Relaxed structures from a DFT study of gaseous GaCpMe2; name: (cyclopentadienyl)dimethylgallium

They can include metastable forms and fragments. An ion may have rearranged or come apart. Learned potentials proposed many of the starting structures.

The neutral form of GaCpMe2 (7 C, 1 Ga and 11 H atoms, singlet), relaxed in ωB97X-D3(BJ):
19
pbc="F F F"
Ga 0.409 0.145 0.726
C 0.711 0.124 -1.42
C -0.491 0.724 -1.875
C -1.542 -0.197 -1.716
C -1.027 -1.378 -1.153
C 0.369 -1.217 -0.959
H 1.725 0.495 -1.582
H -0.58 1.741 -2.26
H -2.594 -0.001 -1.928
H -1.601 -2.267 -0.885
H 1.088 -2.005 -0.723
C 2.127 0.037 1.686
H 2.926 -0.382 1.056
H 2.447 1.036 2.025
H 2.031 -0.594 2.585
C -1.259 0.83 1.481
H -1.117 1.872 1.811
H -1.535 0.239 2.369
H -2.088 0.797 0.762

The cation of GaCpMe2 (7 C, 1 Ga and 11 H atoms, charge +1, doublet), relaxed in ωB97X-D3(BJ):
19
pbc="F F F"
Ga 0.507 0.324 1.066
C 0.672 0.045 -1.141
C -0.434 0.812 -1.642
C -1.572 -0.059 -1.808
C -1.18 -1.34 -1.503
C 0.22 -1.312 -1.137
H 1.721 0.34 -1.236
H -0.414 1.881 -1.872
H -2.567 0.263 -2.119
H -1.801 -2.237 -1.529
H 0.835 -2.189 -0.916
C 2.317 0.13 1.713
H 2.762 -0.806 1.341
H 2.934 0.966 1.345
H 2.349 0.129 2.812
C -1.316 0.699 1.579
H -1.583 1.727 1.284
H -1.426 0.614 2.669
H -2.022 0.011 1.092

The anion of GaCpMe2 (7 C, 1 Ga and 11 H atoms, charge -1, doublet), relaxed in ωB97X-D3(BJ):
19
pbc="F F F"
Ga 0.002 -0.344 1.354
C -0.55 -0.372 -1.341
C 0.268 -1.318 -0.614
C 1.638 -1.022 -0.964
C 1.647 0.092 -1.794
C 0.292 0.497 -2.026
H -1.642 -0.336 -1.318
H -0.081 -2.304 -0.293
H 2.512 -1.558 -0.585
H 2.538 0.609 -2.163
H -0.021 1.374 -2.6
C 0.524 1.596 1.265
H -0.346 2.209 0.969
H 1.318 1.741 0.515
H 0.89 1.957 2.242
C -1.96 -0.664 1.777
H -2.169 -0.482 2.846
H -2.593 0.023 1.184
H -2.266 -1.699 1.545
